Relaxed structures: Fd-3m Ge(111) on P4/nmm LaOF(101)

2 cells of Ge(111) on 1 of LaOF(101), with [10-1] along [010]; the film is strained by +2.1% and +1.5% in the plane and −0.8% along its normal. The learned potential PET-MAD placed the film on the substrate, for up to three pairs of terminations. DFT then relaxed up to 6 Å on each side of the interface, with the rest of the substrate held and the rest of the film rigid, and the same atoms of each slab alone.

The interface (F12Ge28H2La12O12), relaxed in r2SCAN+rVV10:
66
Lattice="4.0587 0 0 0 7.0767 0 0 0 56" pbc="T T F"
O 2.03 1.323 7.02
F 0.004 4.91 7.036
La 0.003 0.354 7.702
La 2.028 3.521 7.91
O 0.001 2.499 8.66
F 2.031 6.055 8.692
F 0.003 0.146 10.264
O 2.029 3.666 10.279
La 0 2.652 11.014
La 2.026 5.861 11.232
F 2.029 1.304 11.96
O 0 4.842 11.96
F 0 2.468 13.623
O 2.029 6.006 13.623
La 0 4.979 14.342
La 2.029 1.121 14.566
O 0 0.093 15.285
F 2.029 3.632 15.285
O 2.029 1.257 16.948
F 0 4.796 16.948
La 0 0.23 17.667
La 2.029 3.449 17.891
O 0 2.421 18.61
F 2.029 5.96 18.61
F 0 0.047 20.273
O 2.029 3.585 20.273
La 0 2.552 21.007
La 2.029 5.78 21.207
F 2.029 1.159 21.866
O 4.058 4.794 21.947
F 4.058 1.976 23.545
F 2.029 3.433 23.568
O 2.028 6.063 23.644
La 4.058 4.813 24.237
La 2.029 1.082 24.472
O 4.057 7.057 25.47
Ge 2.026 3.569 26.948
Ge 4.056 7.04 27.317
Ge 2.027 1.264 27.998
Ge 4.056 4.615 27.993
Ge 4.056 4.718 30.441
Ge 2.027 1.184 30.452
Ge 4.056 2.365 31.243
Ge 2.027 5.893 31.236
Ge 4.055 2.375 33.696
Ge 2.026 5.913 33.696
Ge 4.055 0.019 34.483
Ge 2.026 3.557 34.483
Ge 4.055 0.016 36.937
Ge 2.026 3.555 36.937
Ge 2.026 1.198 37.724
Ge 4.055 4.737 37.724
Ge 2.026 1.196 40.177
Ge 4.055 4.734 40.177
Ge 4.055 2.378 40.964
Ge 2.026 5.916 40.964
Ge 4.056 2.382 43.415
Ge 2.027 5.92 43.415
Ge 4.057 0.028 44.208
Ge 2.027 3.566 44.208
Ge 4.052 0.031 46.656
Ge 2.023 3.57 46.656
Ge 2.023 1.216 47.404
Ge 4.052 4.754 47.404
H 2.02 1.218 48.947
H 4.049 4.756 48.947

The strained slab of Fd-3m Ge(111) alone (Ge28H2), relaxed in r2SCAN+rVV10:
30
Lattice="4.0587 0 0 0 7.0767 0 0 0 35.84" pbc="T T F"
Ge 2.018 3.386 6.824
Ge 4.048 6.803 7.768
Ge 4.048 4.36 7.944
Ge 2.019 1.129 8.03
Ge 4.047 4.789 10.449
Ge 2.018 1.204 10.526
Ge 4.047 2.413 11.285
Ge 2.017 5.925 11.305
Ge 4.046 2.377 13.753
Ge 2.017 5.916 13.753
Ge 4.046 0.021 14.54
Ge 2.017 3.56 14.54
Ge 4.046 0.018 16.994
Ge 2.017 3.557 16.994
Ge 2.017 1.201 17.78
Ge 4.046 4.739 17.78
Ge 2.017 1.198 20.234
Ge 4.046 4.736 20.234
Ge 4.046 2.38 21.021
Ge 2.017 5.918 21.021
Ge 4.048 2.384 23.472
Ge 2.018 5.923 23.472
Ge 4.048 0.03 24.265
Ge 2.019 3.568 24.265
Ge 4.043 0.034 26.713
Ge 2.014 3.572 26.713
Ge 2.014 1.218 27.462
Ge 4.043 4.756 27.462
H 2.011 1.22 29.005
H 4.04 4.758 29.005
